Relaxed surfaces of SrNiTeO6 (P312)

Miller indices refer to the conventional cell with roughly a = 5.0 Å, c = 5.4 Å. A slab's termination, or an adsorbate's site, needn't be the most stable one. Unless it was free, the lattice is the bulk crystal's, which may come from another functional.

A (11-21) slab (10 Ni, 60 O, 10 Sr and 10 Te atoms), relaxed in r2SCAN+rVV10:
90
Lattice="8.6604 0 0 0 11.9376 0 0 0 26.7509" pbc="T T F"
O 4.038 9.916 7.097
O 1.974 0.405 7.786
Ni 5.439 9.08 7.817
Te 2.29 10.057 7.758
O 2.439 1.783 7.917
O 6.795 7.951 8.027
O 1.815 8.2 8.159
O 6.447 2.047 8.28
Sr 8.352 0.304 8.872
O 7.187 2.872 9.133
Sr 4.046 5.785 9.134
O 2.003 4.114 9.384
O 5.943 9.788 9.367
O 4.489 3.458 9.561
O 2.618 9.985 9.644
O 0.008 9.676 9.652
Te 2.792 2.454 9.771
Te 7.225 8.374 9.853
Ni 5.7 2.146 9.974
Ni 1.46 8.505 9.972
O 4.156 1.113 10.051
O 0.081 7.217 10.059
O 1.347 1.259 10.304
O 5.893 7.029 10.349
O 2.679 7.186 10.418
O 6.736 0.729 10.563
Sr 0.243 4.887 11.022
Sr 4.436 10.896 11.128
O 2.592 2.821 11.69
O 7 8.736 11.74
O 5.848 2.69 11.802
O 1.575 8.814 11.87
Ni 1.358 1.491 12.13
O 8.544 2.65 12.067
Ni 5.769 7.371 12.177
O 4.378 8.627 12.151
O 4.33 6.169 12.309
Te 2.864 7.457 12.323
O 0.005 0.221 12.396
Te 7.118 1.361 12.359
O 2.633 0.123 12.502
O 7.041 6.014 12.524
O 1.638 6.028 12.721
O 5.927 11.862 12.845
Sr 4.199 3.843 13.351
Sr 8.53 9.875 13.4
O 1.596 1.856 13.906
O 5.968 7.69 14.03
O 6.963 1.657 14.249
O 2.71 7.704 14.227
Te 2.788 0.419 14.392
O 4.335 1.559 14.355
Te 7.194 6.261 14.428
O 0 7.549 14.442
Ni 5.688 0.289 14.621
O 0.048 5.091 14.6
Ni 1.439 6.346 14.574
O 4.214 11.068 14.684
O 5.906 4.904 14.881
O 1.518 11.028 14.949
O 2.67 4.982 15.011
O 6.922 10.897 15.06
Sr 0.106 2.822 15.623
Sr 4.573 8.831 15.729
O 2.406 1.052 16.188
O 7.009 6.531 16.332
O 5.677 0.521 16.446
O 1.563 6.689 16.402
O 8.487 0.667 16.7
O 4.411 6.5 16.692
Ni 5.79 5.212 16.779
Ni 1.37 11.572 16.777
Te 2.894 5.343 16.898
Te 7.122 11.263 16.98
O 6.948 3.733 17.107
O 4.338 4.042 17.099
O 0.158 10.26 17.19
O 1.613 3.93 17.384
O 6.333 9.604 17.367
Sr 8.376 7.933 17.617
O 2.857 10.845 17.618
Sr 4.022 1.476 17.879
O 2.116 11.671 18.471
O 6.145 5.518 18.592
O 2.465 5.767 18.724
O 6.77 11.934 18.834
Ni 1.109 4.637 18.934
O 6.305 1.375 18.965
Te 6.62 3.661 18.993
O 8.368 3.802 19.654

A (2-1-12) slab (6 Ni, 36 O, 6 Sr and 6 Te atoms), relaxed in r2SCAN+rVV10:
54
Lattice="7.3741 0 0 0 8.6604 0 0 0 27.3728" pbc="T T F"
O 1.414 4.427 7.957
O 3.506 6.038 8.332
Te 1.901 2.759 8.884
O 4.389 6.781 9.029
Sr 5.608 4.655 9.245
Ni 1.932 5.61 9.232
O 0.158 6.061 9.499
O 0.134 2.759 9.617
O 0.071 0.074 9.796
O 2.831 4.135 9.952
O 2.156 1.635 10.539
O 2.202 6.824 10.647
Ni 0.348 1.463 10.974
Te 0.345 7.264 10.995
Sr 3.954 8.569 10.988
O 5.871 1.599 11.335
O 5.851 7.054 11.443
O 5.594 4.382 11.605
O 0.725 0.07 12.187
O 0.471 2.736 12.345
O 0.413 5.914 12.385
Sr 2.355 4.336 12.599
Te 5.984 2.883 12.765
Ni 5.983 5.783 12.793
O 4.111 2.67 13.183
O 4.156 5.961 13.158
O 3.955 0.031 13.42
O 6.301 4.361 13.953
O 6.1 1.631 14.214
O 6.145 7 14.19
Ni 4.273 1.453 14.579
Te 4.272 7.214 14.607
Sr 0.527 0.005 14.773
O 2.469 1.584 14.988
O 2.411 7.067 15.027
O 2.157 4.4 15.186
O 4.662 0.052 15.768
O 4.405 2.724 15.93
O 4.385 5.929 16.038
Te 2.537 2.934 16.378
Sr 6.302 4.239 16.385
Ni 2.534 5.793 16.399
O 0.68 2.494 16.726
O 0.726 5.965 16.833
O 0.051 8.466 17.421
O 2.811 4.404 17.577
O 2.748 7.089 17.756
O 2.724 1.731 17.874
Sr 4.648 0.325 18.128
Ni 0.95 1.28 18.141
O 5.867 2.451 18.344
Te 0.98 7.09 18.489
O 6.75 1.708 19.041
O 1.468 0.097 19.416

A (11-22) slab (6 Ni, 36 O, 6 Sr and 6 Te atoms), relaxed in r2SCAN+rVV10 with the first 26 atoms held:
54
Lattice="7.3741 0 0 0 8.6604 0 0 0 26.2084" pbc="T T F"
O 6.584 4.368 11.158
O 3.937 1.614 11.437
O 6.828 1.614 11.423
Te 5.382 2.887 11.43
Sr 1.695 4.33 11.43
Ni 5.382 5.774 11.43
O 6.784 7.009 11.375
O 3.981 7.009 11.484
O 4.181 4.368 11.701
O 0.905 0.037 12.996
O 1.105 2.679 13.213
Sr 3.39 0 13.267
Ni 7.077 1.443 13.267
O 5.676 2.679 13.322
O 1.149 5.944 13.26
O 5.632 5.944 13.274
Te 7.077 7.217 13.267
O 5.876 0.037 13.539
O 2.6 4.368 14.833
O 2.844 1.614 15.098
O 7.327 1.614 15.112
Te 1.399 2.887 15.105
Sr 5.086 4.33 15.105
Ni 1.399 5.774 15.105
O 2.8 7.009 15.05
O 7.371 7.009 15.159
O 3.589 2.941 6.762
O 0.924 4.259 7.162
O 0.861 1.382 7.38
Te 1.979 2.784 7.578
Sr 5.586 4.421 7.796
O 3.213 6.276 7.877
O 7.203 6.284 8.195
Ni 1.461 5.785 8.261
O 4.883 8.551 9.13
O 2.426 2.849 9.386
Ni 3.824 1.369 9.516
O 5.218 2.625 9.502
Sr 0.008 8.495 9.468
O 2.532 0.113 9.608
O 4.987 5.806 9.65
Te 3.61 7.158 9.579
O 1.867 6.348 9.93
O 0.192 4.376 15.337
O 4.353 0.034 16.662
Ni 3.121 1.428 16.922
Te 3.162 7.175 16.875
Sr 6.861 8.652 16.854
O 1.678 2.598 16.994
O 1.691 5.935 16.968
O 4.455 2.652 17.165
O 4.598 6.095 17.193
O 2.015 8.605 17.459
O 4.101 2.116 18.362

A (0001) slab (6 Ni, 36 O, 6 Sr and 6 Te atoms), relaxed in r2SCAN+rVV10 with the first 28 atoms held:
54
Lattice="5.0001 0 0 0 8.6604 0 0 0 31.66" pbc="T T F"
O 4.09 1.651 13.12
O 1.525 2.716 13.12
O 4.385 4.293 13.12
O 1.59 5.981 13.12
O 4.025 7.047 13.12
O 1.885 8.623 13.12
Te 2.5 1.443 14.187
Ni 0 2.887 14.187
Te 0 5.774 14.187
Ni 2.5 7.217 14.187
O 0.91 1.651 15.254
O 3.475 2.716 15.254
O 0.615 4.293 15.254
O 3.41 5.981 15.254
O 0.975 7.047 15.254
O 3.115 8.623 15.254
Sr 0 0 16.897
Sr 2.5 4.33 16.897
O 4.09 1.651 18.54
O 1.525 2.716 18.54
O 4.385 4.293 18.54
O 1.59 5.981 18.54
O 4.025 7.047 18.54
O 1.885 8.623 18.54
Te 2.5 1.443 19.607
Ni 0 2.887 19.607
Te 0 5.774 19.607
Ni 2.5 7.217 19.607
O 4.162 1.849 7.554
O 1.541 2.836 7.624
O 1.765 0.004 8.028
Te 2.577 1.628 8.628
Ni 0.076 2.839 8.726
Te 4.757 5.872 8.836
Ni 2.455 7.567 9.256
O 0.61 4.397 9.616
O 3.54 0.245 9.652
O 3.55 2.919 9.701
O 0.865 6.948 9.863
O 1.16 1.89 9.964
O 3.357 6.113 10.073
Sr 2.383 4.253 11.432
Sr 0.071 0.083 11.489
O 0.899 1.621 20.683
O 3.459 2.722 20.7
O 0.644 4.289 20.651
O 3.433 6.028 20.69
O 1.005 6.981 20.716
O 3.082 8.627 20.718
Sr 0.025 8.55 22.159
Sr 2.179 5.022 22.439
O 4.701 5.353 23.23
O 1.237 7.041 23.678
O 4.887 6.596 23.878

A (0001) slab (6 Ni, 36 O, 6 Sr and 6 Te atoms), relaxed in r2SCAN+rVV10:
54
Lattice="5.0001 0 0 0 8.6604 0 0 0 31.66" pbc="T T F"
Te 0.094 5.559 7.973
O 3.916 8.64 8.206
O 3.292 5.903 8.474
O 3.185 1.192 8.576
Ni 2.504 7.589 8.599
O 1.885 0.609 8.785
O 0.306 4.095 9.047
O 0.931 6.779 9.161
Sr 2.464 4.487 10.445
Sr 0.014 0.199 10.459
O 1.898 0.107 12.041
O 4.048 1.839 12.015
O 1.498 2.849 12.015
O 4.367 4.472 12.06
O 1.624 6.107 12.084
O 4.053 7.207 12.05
Te 2.48 1.601 13.111
Ni 4.978 3.049 13.104
Te 0.017 5.933 13.131
Ni 2.521 7.373 13.129
O 3.123 0.138 14.179
O 0.885 1.794 14.162
O 3.447 2.881 14.17
O 0.613 4.439 14.188
O 3.442 6.159 14.212
O 0.995 7.203 14.197
Sr 4.995 0.16 15.832
Sr 2.505 4.49 15.828
O 4.058 1.829 17.448
O 1.887 0.109 17.472
O 1.505 2.873 17.463
O 4.377 4.468 17.481
O 1.615 6.124 17.498
O 4.053 7.211 17.49
Te 2.483 1.603 18.529
Ni 4.979 3.043 18.531
Te 0.02 5.931 18.549
Ni 2.522 7.379 18.556
O 3.134 0.141 19.6
O 0.876 1.777 19.576
O 3.447 2.877 19.61
O 0.602 4.437 19.619
O 3.452 6.169 19.645
O 1.002 7.179 19.645
Sr 0.036 0.156 21.215
Sr 2.486 4.53 21.201
O 1.569 2.449 22.499
O 2.194 8.426 22.613
O 0.615 4.939 22.875
Ni 4.996 3.259 23.061
O 4.315 5.522 23.084
O 4.208 1.573 23.186
O 3.584 4.31 23.454
Te 2.407 1.229 23.687

A (2-1-12) slab (9 Ni, 54 O, 9 Sr and 9 Te atoms), relaxed in r2SCAN+rVV10 with the first 29 atoms held:
81
Lattice="7.3741 0 0 0 8.6604 0 0 0 32.8854" pbc="T T F"
O 3.913 0.037 13.43
O 6.343 4.368 13.943
O 6.099 1.614 14.208
O 6.143 7.009 14.16
Sr 0.593 0 14.605
Ni 4.28 1.443 14.605
Te 4.28 7.217 14.605
O 2.462 1.614 15.003
O 2.418 7.009 15.05
O 2.218 4.368 15.267
O 4.648 0.037 15.781
O 4.448 2.679 15.998
O 4.404 5.944 16.045
Te 2.585 2.887 16.443
Sr 6.272 4.33 16.443
Ni 2.585 5.774 16.443
O 0.767 5.944 16.84
O 0.723 2.679 16.888
O 0.523 0.037 17.105
O 2.952 4.368 17.618
O 2.752 7.009 17.835
O 2.709 1.614 17.883
Sr 4.577 0 18.28
Ni 0.89 1.443 18.28
Te 0.89 7.217 18.28
O 6.446 1.614 18.678
O 6.402 7.009 18.725
O 6.202 4.368 18.942
O 1.257 0.037 19.456
O 1.427 4.431 7.916
O 3.508 6.023 8.315
Te 1.882 2.766 8.861
O 4.386 6.775 9.012
Sr 5.572 4.634 9.244
Ni 1.923 5.618 9.19
O 0.129 6.034 9.465
O 0.109 2.766 9.582
O 0.01 0.075 9.75
O 2.778 4.141 9.959
O 2.125 1.618 10.5
O 2.175 6.855 10.581
Ni 0.318 1.462 10.934
Te 0.314 7.257 10.935
Sr 3.936 8.57 10.979
O 5.844 1.61 11.327
O 5.829 7.045 11.419
O 5.592 4.376 11.604
O 0.71 0.065 12.115
O 0.464 2.713 12.328
O 0.413 5.932 12.352
Sr 2.325 4.328 12.668
Te 5.98 2.883 12.771
Ni 5.983 5.782 12.778
O 4.115 2.687 13.22
O 4.155 5.955 13.16
O 1.055 2.687 19.666
O 1.015 5.955 19.725
Te 6.565 2.883 20.115
Ni 6.561 5.782 20.108
Sr 2.846 4.328 20.217
O 4.758 5.932 20.534
O 4.706 2.713 20.557
O 4.46 0.065 20.77
O 6.953 4.376 21.282
O 6.716 7.045 21.466
O 6.7 1.61 21.559
Sr 1.234 8.57 21.907
Ni 4.853 1.462 21.951
Te 4.857 7.257 21.951
O 2.996 6.855 22.305
O 3.046 1.618 22.386
O 2.393 4.141 22.927
O 5.16 0.075 23.135
O 5.061 2.766 23.303
O 5.041 6.034 23.42
Sr 6.973 4.634 23.641
Ni 3.247 5.618 23.695
O 0.785 6.775 23.874
Te 3.288 2.766 24.024
O 1.662 6.023 24.57
O 3.744 4.431 24.97
